Relaxed structures from a DFT study of the bcc Mo(110) / 7 atomic planes of N-terminated rock-salt TiN(111) / fcc Cu(111) junction

They can include metastable forms and reference structures, such as a clean host or a free molecule. Learned potentials proposed many of the starting structures, and made any amorphous part.

The stack (Cu59Mo49N36Ti27), relaxed in r2SCAN under constraints:
171
Lattice="5.1481 0 0 -2.5345 13.3519 0 0 0 41" pbc="T T F"
Mo 3.734 0.668 6.5
Mo 0.907 2.003 6.5
Mo 3.227 3.338 6.5
Mo 0.4 4.673 6.5
Mo 2.721 6.008 6.5
Mo -0.107 7.344 6.5
Mo 2.214 8.679 6.5
Mo -0.614 10.014 6.5
Mo 1.707 11.349 6.5
Mo -1.121 12.684 6.5
Mo 0 0 8.75
Mo 2.321 1.335 8.75
Mo -0.507 2.67 8.75
Mo 1.814 4.006 8.75
Mo -1.014 5.341 8.75
Mo 1.307 6.676 8.75
Mo -1.521 8.011 8.75
Mo 0.8 9.346 8.75
Mo -2.028 10.682 8.75
Mo 0.293 12.017 8.75
Mo 3.745 0.656 10.995
Mo 0.919 1.995 10.993
Mo 3.24 3.334 10.984
Mo 0.411 4.676 10.979
Mo 2.72 6.021 10.981
Mo -0.123 7.364 10.981
Mo 2.191 8.693 10.991
Mo -0.632 10.018 11.004
Mo 1.698 11.344 11.005
Mo -1.118 12.674 11
Mo 0.066 0.005 13.242
Mo 2.412 1.331 13.225
Mo -0.416 2.663 13.227
Mo 1.866 4.003 13.234
Mo 4.117 5.349 13.202
Mo 1.239 6.687 13.204
Mo 3.541 8.017 13.237
Mo 0.73 9.355 13.265
Mo 3.094 10.696 13.275
Mo 0.318 12.034 13.267
Mo 1.922 8.624 15.535
Mo -0.715 10.09 15.547
Mo 4.234 1.134 15.564
Mo 1.677 2.626 15.579
Mo 4.3 4.132 15.576
Mo 1.813 5.661 15.578
Mo -0.662 7.151 15.554
Mo 1.784 11.549 15.554
Mo -0.852 13.015 15.556
N 2.565 1.121 16.845
N 0.002 2.589 16.836
N 2.617 4.07 16.821
N 0.1 5.563 16.803
N 2.732 7.084 16.794
N 0.164 8.591 16.81
N 2.702 10.076 16.83
N 0.08 11.552 16.842
N 2.617 13.014 16.846
Ti 0.898 1.13 18.096
Ti 3.482 2.606 18.09
Ti 0.931 4.088 18.078
Ti 3.53 5.579 18.057
Ti 0.969 7.069 18.06
Ti -1.602 8.559 18.072
Ti 0.965 10.05 18.088
Ti -1.621 11.534 18.107
Ti 0.943 13.009 18.106
N 4.336 1.136 19.288
N 1.767 2.618 19.275
N 4.356 4.102 19.263
N 1.802 5.586 19.253
N -0.759 7.071 19.252
N 1.82 8.559 19.26
N -0.757 10.042 19.274
N 1.808 11.525 19.286
N -0.773 13.009 19.291
Ti 2.614 1.141 20.513
Ti 0.054 2.623 20.508
Ti 2.64 4.112 20.501
Ti 0.074 5.592 20.493
Ti 2.664 7.075 20.494
Ti 0.101 8.56 20.5
Ti 2.676 10.041 20.513
Ti 0.097 11.521 20.518
Ti 2.657 13.006 20.52
N 0.909 1.142 21.745
N 3.489 2.624 21.732
N 0.924 4.108 21.724
N 3.509 5.588 21.722
N 0.948 7.07 21.715
N -1.62 8.552 21.719
N 0.959 10.037 21.739
N -1.621 11.524 21.737
N 0.951 13.009 21.743
Ti -0.778 7.079 23.047
Ti 4.345 1.136 23.066
Ti 1.782 2.629 23.062
Ti 4.362 4.106 23.057
Ti 1.784 5.593 23.052
Ti 1.8 8.566 23.086
Ti -0.752 10.037 23.091
Ti 1.809 11.512 23.102
Ti -0.758 13.001 23.069
N 0.06 2.63 24.037
N 2.641 4.107 24.037
N 0.079 5.59 24.039
N 2.657 7.069 24.039
N 0.085 8.534 24.02
N 2.685 10.035 24.033
N 0.089 11.536 24.029
N 2.632 1.146 24.053
N 2.667 13.01 24.058
Cu 0.959 1.115 25.61
Cu 3.534 5.59 25.602
Cu 3.448 1.111 25.841
Cu -0.308 3.289 25.842
Cu 2.271 3.42 25.838
Cu 0.874 5.61 25.837
Cu 2.28 7.749 25.833
Cu -0.245 7.99 25.832
Cu -1.831 10.029 25.845
Cu -0.232 12.034 25.853
Cu 2.307 12.317 25.852
Cu 2.2 0.338 27.786
Cu 4.801 0.421 27.809
Cu 0.979 2.589 27.801
Cu 3.517 2.611 27.844
Cu -0.364 4.825 27.801
Cu 2.239 4.886 27.798
Cu 0.951 7.091 27.837
Cu 3.573 7.07 27.78
Cu -0.356 9.349 27.818
Cu 2.209 9.262 27.837
Cu -1.607 11.501 27.845
Cu 1.016 11.506 27.847
Cu 0.956 4.105 29.845
Cu -0.332 1.886 29.864
Cu 2.235 1.868 29.859
Cu 3.522 4.108 29.864
Cu -0.329 6.322 29.858
Cu 2.256 6.336 29.856
Cu -1.609 8.545 29.868
Cu 0.951 8.561 29.867
Cu -0.306 10.79 29.873
Cu 2.266 10.771 29.877
Cu -1.598 13.011 29.864
Cu 0.983 13.018 29.863
Cu 0.955 1.145 31.895
Cu 3.529 1.145 31.895
Cu -0.325 3.371 31.895
Cu 2.249 3.371 31.895
Cu 0.969 5.596 31.895
Cu 3.543 5.596 31.895
Cu -0.312 7.821 31.895
Cu 2.262 7.821 31.895
Cu -1.592 10.047 31.895
Cu 0.982 10.047 31.895
Cu -0.299 12.272 31.895
Cu 2.275 12.272 31.895
Cu 2.243 0.405 33.934
Cu 4.817 0.405 33.934
Cu 0.963 2.631 33.934
Cu 3.537 2.631 33.934
Cu -0.318 4.856 33.934
Cu 2.256 4.856 33.934
Cu 0.976 7.081 33.934
Cu 3.55 7.081 33.934
Cu -0.305 9.307 33.934
Cu 2.269 9.307 33.934
Cu -1.585 11.532 33.934
Cu 0.989 11.532 33.934

The stack (Cu58Mo49N36Ti27), relaxed in r2SCAN under constraints:
170
Lattice="5.1481 0 0 -2.5345 13.3519 0 0 0 41" pbc="T T F"
Mo 3.734 0.668 6.5
Mo 0.907 2.003 6.5
Mo 3.227 3.338 6.5
Mo 0.4 4.673 6.5
Mo 2.721 6.008 6.5
Mo -0.107 7.344 6.5
Mo 2.214 8.679 6.5
Mo -0.614 10.014 6.5
Mo 1.707 11.349 6.5
Mo -1.121 12.684 6.5
Mo 0 0 8.75
Mo 2.321 1.335 8.75
Mo -0.507 2.67 8.75
Mo 1.814 4.006 8.75
Mo -1.014 5.341 8.75
Mo 1.307 6.676 8.75
Mo -1.521 8.011 8.75
Mo 0.8 9.346 8.75
Mo -2.028 10.682 8.75
Mo 0.293 12.017 8.75
Mo 3.744 0.655 10.995
Mo 0.919 1.992 10.993
Mo 3.239 3.333 10.985
Mo 0.411 4.672 10.978
Mo 2.721 6.018 10.98
Mo -0.123 7.362 10.982
Mo 2.189 8.694 10.989
Mo -0.635 10.018 11.003
Mo 1.695 11.345 11.006
Mo -1.12 12.673 11.001
Mo 0.06 0.007 13.247
Mo 2.409 1.332 13.225
Mo -0.414 2.663 13.225
Mo 1.875 4.004 13.236
Mo 4.127 5.348 13.208
Mo 1.244 6.689 13.199
Mo 3.539 8.018 13.233
Mo 0.724 9.355 13.264
Mo 3.085 10.695 13.276
Mo 0.309 12.035 13.272
Mo 1.88 8.601 15.538
Mo -0.751 10.066 15.549
Mo 4.188 1.107 15.561
Mo 1.628 2.598 15.577
Mo 4.247 4.101 15.576
Mo 1.751 5.63 15.58
Mo -0.722 7.127 15.564
Mo 1.751 11.524 15.556
Mo -0.891 12.99 15.553
N 2.518 1.096 16.844
N -0.047 2.566 16.836
N 2.567 4.046 16.822
N 0.043 5.535 16.809
N 2.677 7.056 16.799
N 0.123 8.562 16.812
N 2.661 10.047 16.833
N 0.04 11.527 16.842
N 2.578 12.99 16.846
Ti 0.847 1.111 18.098
Ti 3.431 2.576 18.087
Ti 0.889 4.064 18.077
Ti 3.478 5.561 18.064
Ti 0.918 7.04 18.068
Ti 3.506 8.532 18.081
Ti 0.918 10.026 18.093
Ti -1.667 11.499 18.107
Ti 0.904 12.981 18.108
N 4.288 1.11 19.284
N 1.72 2.592 19.272
N 4.309 4.077 19.264
N 1.755 5.562 19.256
N -0.805 7.047 19.26
N 1.774 8.531 19.271
N -0.804 10.015 19.281
N 1.762 11.497 19.288
N -0.819 12.982 19.291
Ti 2.58 1.128 20.51
Ti 0.016 2.582 20.502
Ti 2.574 4.082 20.495
Ti 0.04 5.58 20.492
Ti 2.627 7.04 20.504
Ti 0.042 8.535 20.513
Ti 2.632 10.028 20.52
Ti 0.052 11.484 20.518
Ti 2.595 12.978 20.517
N 0.857 1.123 21.735
N 3.442 2.593 21.722
N 0.888 4.079 21.715
N 3.464 5.566 21.712
N 0.902 7.043 21.724
N 3.482 8.526 21.732
N 0.905 10.016 21.747
N -1.672 11.493 21.736
N 0.906 12.983 21.735
Ti 4.313 4.081 22.982
Ti -0.814 12.983 23.02
Ti 4.299 1.117 23.103
Ti 1.731 2.603 23.097
Ti 1.753 5.565 23.097
Ti -0.817 7.048 23.108
Ti 1.765 8.53 23.094
Ti -0.809 10.025 23.138
Ti 1.742 11.494 23.13
N 2.581 1.111 24.01
N 2.626 4.07 24.011
N 0.029 5.529 24.007
N 2.614 7.042 24.03
N 0.055 8.525 24.026
N 2.617 10.007 24.039
N 0.025 11.536 24.048
N 2.628 12.982 24.022
N 0 2.628 24.072
Cu -0.665 3.77 25.742
Cu 3.109 1.433 25.832
Cu 0.591 1.653 25.75
Cu 2.002 3.897 25.833
Cu 0.471 6.01 25.819
Cu 3.001 6.353 25.794
Cu -0.45 8.366 25.842
Cu -0.448 12.255 25.797
Cu 3.019 10.292 25.87
Cu 2.123 12.708 25.853
Cu 1.862 0.75 27.773
Cu 4.483 0.835 27.821
Cu 3.197 3.022 27.806
Cu 0.633 3.081 27.793
Cu -0.75 5.287 27.777
Cu 1.882 5.335 27.813
Cu 0.67 7.513 27.818
Cu 3.259 7.602 27.819
Cu -0.628 9.774 27.811
Cu -1.881 11.896 27.832
Cu 0.737 11.951 27.849
Cu 1.898 9.716 27.885
Cu 1.91 2.31 29.841
Cu 0.622 4.551 29.844
Cu 0.623 0.091 29.861
Cu 3.197 0.111 29.863
Cu 4.494 2.326 29.858
Cu 3.196 4.538 29.853
Cu -0.638 6.758 29.862
Cu 1.951 6.782 29.854
Cu 0.645 8.992 29.866
Cu 3.237 9.003 29.883
Cu -0.603 11.231 29.872
Cu 1.964 11.226 29.888
Cu 0.645 1.586 31.894
Cu 3.22 1.586 31.894
Cu -0.635 3.812 31.894
Cu 1.939 3.812 31.894
Cu 0.659 6.037 31.894
Cu 3.233 6.037 31.894
Cu -0.622 8.262 31.894
Cu 1.952 8.262 31.894
Cu -1.902 10.488 31.894
Cu 0.672 10.488 31.894
Cu -0.609 12.713 31.894
Cu 1.965 12.713 31.894
Cu 1.933 0.846 33.932
Cu 4.507 0.846 33.932
Cu 0.653 3.072 33.932
Cu 3.227 3.072 33.932
Cu -0.628 5.297 33.932
Cu 1.946 5.297 33.932
Cu 0.666 7.522 33.932
Cu 3.24 7.522 33.932
Cu -0.615 9.748 33.932
Cu 1.959 9.748 33.932
Cu -1.895 11.973 33.932
Cu 0.679 11.973 33.932

One of the parted halves (Mo50), relaxed in r2SCAN with the first 20 atoms held:
50
Lattice="5.1481 0 0 -2.5345 13.3519 0 0 0 41" pbc="T T F"
Mo 3.734 0.668 6.5
Mo 0.907 2.003 6.5
Mo 3.227 3.338 6.5
Mo 0.4 4.673 6.5
Mo 2.721 6.008 6.5
Mo -0.107 7.344 6.5
Mo 2.214 8.679 6.5
Mo -0.614 10.014 6.5
Mo 1.707 11.349 6.5
Mo -1.121 12.684 6.5
Mo 0 0 8.75
Mo 2.321 1.335 8.75
Mo -0.507 2.67 8.75
Mo 1.814 4.006 8.75
Mo -1.014 5.341 8.75
Mo 1.307 6.676 8.75
Mo -1.521 8.011 8.75
Mo 0.8 9.346 8.75
Mo -2.028 10.682 8.75
Mo 0.293 12.017 8.75
Mo 3.734 0.668 10.998
Mo 0.907 2.003 10.998
Mo 3.227 3.338 10.998
Mo 0.4 4.673 10.998
Mo 2.721 6.008 10.998
Mo -0.107 7.343 10.998
Mo 2.214 8.679 10.998
Mo -0.614 10.014 10.998
Mo 1.707 11.35 10.998
Mo -1.121 12.684 10.998
Mo 0 0 13.255
Mo 2.32 1.335 13.254
Mo -0.507 2.67 13.255
Mo 1.814 4.006 13.254
Mo -1.014 5.341 13.255
Mo 1.307 6.676 13.254
Mo -1.521 8.011 13.254
Mo 0.8 9.346 13.254
Mo -2.028 10.682 13.255
Mo 0.293 12.017 13.254
Mo 3.734 0.667 15.408
Mo 0.906 2.004 15.408
Mo 3.227 3.337 15.408
Mo 0.4 4.675 15.408
Mo 2.721 6.008 15.407
Mo -0.107 7.345 15.407
Mo 2.214 8.678 15.407
Mo -0.614 10.014 15.407
Mo 1.707 11.349 15.407
Mo -1.121 12.685 15.407

One of the parted halves (Cu60N36Ti27), relaxed in r2SCAN with the first 24 atoms held:
123
Lattice="5.1481 0 0 -2.5345 13.3519 0 0 0 41" pbc="T T F"
Cu 0.907 0.752 31.907
Cu 3.481 0.752 31.907
Cu -0.373 2.978 31.907
Cu 2.201 2.978 31.907
Cu 0.92 5.203 31.907
Cu 3.494 5.203 31.907
Cu -0.36 7.428 31.907
Cu 2.214 7.428 31.907
Cu -1.641 9.654 31.907
Cu 0.933 9.654 31.907
Cu -0.347 11.879 31.907
Cu 2.227 11.879 31.907
Cu 2.194 1.493 33.946
Cu 4.768 1.493 33.946
Cu 0.913 3.718 33.946
Cu 3.487 3.718 33.946
Cu -0.367 5.943 33.946
Cu 2.207 5.943 33.946
Cu 0.926 8.169 33.946
Cu 3.5 8.169 33.946
Cu -0.354 10.394 33.946
Cu 2.22 10.394 33.946
Cu -1.635 12.619 33.946
Cu 0.939 12.619 33.946
N 1.698 0.574 17.051
N 4.277 2.058 17.051
N 1.707 3.541 17.051
N -0.862 5.025 17.051
N 1.716 6.509 17.051
N -0.853 7.992 17.051
N 1.725 9.476 17.051
N -0.845 10.959 17.051
N 1.734 12.442 17.051
Ti -0.017 0.572 17.823
Ti 2.563 2.055 17.823
Ti -0.007 3.54 17.823
Ti 2.57 5.022 17.823
Ti 0.002 6.505 17.823
Ti 2.58 7.991 17.823
Ti 0.009 9.473 17.823
Ti 2.589 10.956 17.823
Ti 0.019 12.441 17.823
N 3.414 0.575 19.362
N 0.844 2.059 19.362
N 3.423 3.542 19.363
N 0.853 5.025 19.363
N 3.431 6.509 19.363
N 0.862 7.992 19.363
N -1.708 9.476 19.363
N 0.871 10.96 19.363
N -1.699 12.443 19.362
Ti 1.696 0.571 20.493
Ti 4.28 2.058 20.493
Ti 1.71 3.535 20.493
Ti -0.865 5.021 20.491
Ti 1.719 6.508 20.492
Ti -0.851 7.986 20.492
Ti 1.722 9.473 20.492
Ti -0.842 10.96 20.493
Ti 1.736 12.437 20.492
N -0.012 0.574 21.724
N 2.559 2.061 21.724
N -0.011 3.535 21.725
N 2.576 5.025 21.724
N -0.002 6.512 21.723
N 2.576 7.986 21.724
N 0.015 9.475 21.724
N 2.585 10.962 21.724
N 0.015 12.436 21.725
Ti 3.413 0.579 22.999
Ti 0.853 5.03 23
Ti -1.708 9.481 23
Ti 0.841 2.06 23.089
Ti 3.421 3.543 23.088
Ti 3.429 6.511 23.089
Ti 0.861 7.994 23.088
Ti 0.868 10.962 23.088
Ti -1.701 12.445 23.088
N 1.725 0.577 24.034
N 1.699 3.563 24.03
N -0.836 5.027 24.033
N -0.862 8.014 24.029
N 1.751 9.478 24.033
N 1.725 12.464 24.03
N 4.258 2.026 24.077
N 1.697 6.476 24.077
N -0.864 10.927 24.077
Cu 1.035 0.745 25.838
Cu 3.524 0.787 25.752
Cu -0.385 2.911 25.792
Cu 2.172 3.063 25.839
Cu 0.963 5.237 25.752
Cu 3.623 5.195 25.838
Cu 2.202 7.362 25.792
Cu -0.389 7.514 25.839
Cu 1.062 9.646 25.838
Cu -1.597 9.688 25.752
Cu -0.359 11.813 25.792
Cu 2.199 11.964 25.84
Cu 2.239 1.531 27.834
Cu 4.808 1.478 27.821
Cu 0.899 3.745 27.818
Cu 3.511 3.724 27.842
Cu 2.247 5.928 27.821
Cu -0.322 5.982 27.834
Cu 0.951 8.175 27.842
Cu 3.486 8.196 27.818
Cu -0.314 10.379 27.821
Cu 2.266 10.433 27.834
Cu -1.61 12.625 27.842
Cu 0.925 12.647 27.818
Cu 2.202 0.024 29.877
Cu 4.773 0.013 29.873
Cu 0.923 2.246 29.869
Cu 3.506 2.241 29.877
Cu -0.359 4.475 29.877
Cu 2.212 4.464 29.873
Cu 0.945 6.692 29.877
Cu 3.51 6.697 29.869
Cu -0.349 8.915 29.873
Cu 2.228 8.926 29.877
Cu -1.616 11.142 29.877
Cu 0.949 11.147 29.869

One of the parted halves (Mo49N36Ti27), relaxed in r2SCAN with the first 20 atoms held:
112
Lattice="5.1481 0 0 -2.5345 13.3519 0 0 0 41" pbc="T T F"
Mo 3.734 0.668 6.5
Mo 0.907 2.003 6.5
Mo 3.227 3.338 6.5
Mo 0.4 4.673 6.5
Mo 2.721 6.008 6.5
Mo -0.107 7.344 6.5
Mo 2.214 8.679 6.5
Mo -0.614 10.014 6.5
Mo 1.707 11.349 6.5
Mo -1.121 12.684 6.5
Mo 0 0 8.75
Mo 2.321 1.335 8.75
Mo -0.507 2.67 8.75
Mo 1.814 4.006 8.75
Mo -1.014 5.341 8.75
Mo 1.307 6.676 8.75
Mo -1.521 8.011 8.75
Mo 0.8 9.346 8.75
Mo -2.028 10.682 8.75
Mo 0.293 12.017 8.75
Mo 3.715 0.671 11.003
Mo 0.899 1.997 11.004
Mo 3.232 3.327 10.999
Mo 0.412 4.662 10.994
Mo 2.734 6.001 10.992
Mo -0.094 7.341 10.983
Mo 2.224 8.682 10.979
Mo -0.616 10.027 10.981
Mo 1.688 11.369 10.981
Mo -1.146 12.698 10.991
Mo 1.88 4.011 13.241
Mo -0.924 5.336 13.226
Mo 1.394 6.67 13.229
Mo -1.476 8.011 13.238
Mo 0.776 9.356 13.204
Mo 3.05 10.692 13.206
Mo 0.205 12.022 13.238
Mo 5.079 0.008 13.265
Mo 2.296 1.35 13.275
Mo -0.481 2.687 13.266
Mo 3.636 0.75 15.548
Mo -1.407 12.636 15.537
Mo 0.99 2.209 15.555
Mo 3.503 3.674 15.557
Mo 0.91 5.144 15.567
Mo 3.505 6.637 15.583
Mo 0.981 8.143 15.579
Mo -1.507 9.674 15.583
Mo 1.161 11.165 15.556
N 1.909 0.736 16.83
N 4.437 2.211 16.842
N 1.828 3.673 16.848
N -0.759 5.129 16.846
N 1.83 6.597 16.836
N -0.702 8.079 16.82
N 1.926 9.577 16.801
N -0.591 11.099 16.794
N 1.987 12.605 16.809
Ti 0.177 0.709 18.083
Ti 2.74 2.196 18.098
Ti 0.154 3.671 18.103
Ti 2.723 5.143 18.1
Ti 0.163 6.616 18.087
Ti 2.76 8.099 18.07
Ti 0.208 9.589 18.053
Ti 2.794 11.081 18.054
Ti 0.222 12.57 18.065
N 3.598 0.703 19.28
N 1.018 2.186 19.294
N 3.587 3.667 19.302
N 1.013 5.148 19.3
N 3.593 6.632 19.289
N 1.035 8.113 19.274
N -1.521 9.594 19.261
N 1.066 11.079 19.259
N -1.506 12.567 19.268
Ti 1.881 0.703 20.541
Ti -0.687 8.117 20.543
Ti 1.9 9.605 20.532
Ti -0.66 11.092 20.525
Ti 1.923 12.574 20.529
Ti 4.448 2.184 20.554
Ti 1.868 3.667 20.558
Ti -0.704 5.148 20.554
Ti 1.877 6.63 20.551
N 0.163 0.694 21.672
N 2.737 2.179 21.686
N 0.162 3.665 21.694
N 2.738 5.152 21.691
N 0.17 6.638 21.681
N 2.755 8.12 21.669
N 0.19 9.599 21.659
N 2.772 11.079 21.655
N 0.202 12.561 21.659
Ti 3.592 0.703 23.215
Ti 1.022 2.187 23.224
Ti 3.6 3.67 23.228
Ti 1.029 5.153 23.227
Ti 3.606 6.637 23.221
Ti 1.035 8.121 23.213
Ti -1.534 9.604 23.205
Ti 1.047 11.087 23.201
Ti -1.522 12.571 23.205
N 1.878 0.694 23.986
N 4.454 2.179 23.995
N 1.882 3.666 24
N -0.688 5.154 23.998
N 1.89 6.64 23.992
N -0.678 8.123 23.985
N 1.902 9.604 23.978
N -0.665 11.084 23.974
N 1.914 12.564 23.977

One of the parted halves (Cu60), relaxed in r2SCAN with the first 24 atoms held:
60
Lattice="5.1481 0 0 -2.5345 13.3519 0 0 0 41" pbc="T T F"
Cu 0.907 0.752 31.907
Cu 3.481 0.752 31.907
Cu -0.373 2.978 31.907
Cu 2.201 2.978 31.907
Cu 0.92 5.203 31.907
Cu 3.494 5.203 31.907
Cu -0.36 7.428 31.907
Cu 2.214 7.428 31.907
Cu -1.641 9.654 31.907
Cu 0.933 9.654 31.907
Cu -0.347 11.879 31.907
Cu 2.227 11.879 31.907
Cu 2.194 1.493 33.946
Cu 4.768 1.493 33.946
Cu 0.913 3.718 33.946
Cu 3.487 3.718 33.946
Cu -0.367 5.943 33.946
Cu 2.207 5.943 33.946
Cu 0.926 8.169 33.946
Cu 3.5 8.169 33.946
Cu -0.354 10.394 33.946
Cu 2.22 10.394 33.946
Cu -1.635 12.619 33.946
Cu 0.939 12.619 33.946
Cu 0.908 0.755 25.819
Cu 3.484 0.756 25.819
Cu -0.37 2.98 25.82
Cu 2.203 2.981 25.821
Cu 0.921 5.205 25.819
Cu 3.498 5.206 25.819
Cu -0.359 7.432 25.818
Cu 2.217 7.433 25.817
Cu -1.638 9.656 25.817
Cu 0.935 9.657 25.819
Cu -0.347 11.881 25.817
Cu 2.23 11.882 25.819
Cu 2.2 1.498 27.836
Cu 4.776 1.499 27.836
Cu 0.922 3.725 27.837
Cu 3.496 3.723 27.836
Cu -0.359 5.95 27.835
Cu 2.216 5.95 27.834
Cu 0.934 8.175 27.834
Cu 3.509 8.176 27.834
Cu -0.347 10.401 27.834
Cu 2.227 10.399 27.835
Cu -1.628 12.625 27.835
Cu 0.946 12.624 27.834
Cu 2.192 0.013 29.872
Cu 4.767 0.013 29.871
Cu 0.912 2.238 29.873
Cu 3.486 2.237 29.872
Cu -0.368 4.464 29.873
Cu 2.208 4.464 29.872
Cu 0.926 6.689 29.871
Cu 3.501 6.691 29.872
Cu -0.354 8.915 29.872
Cu 2.221 8.913 29.872
Cu -1.635 11.14 29.872
Cu 0.939 11.14 29.871
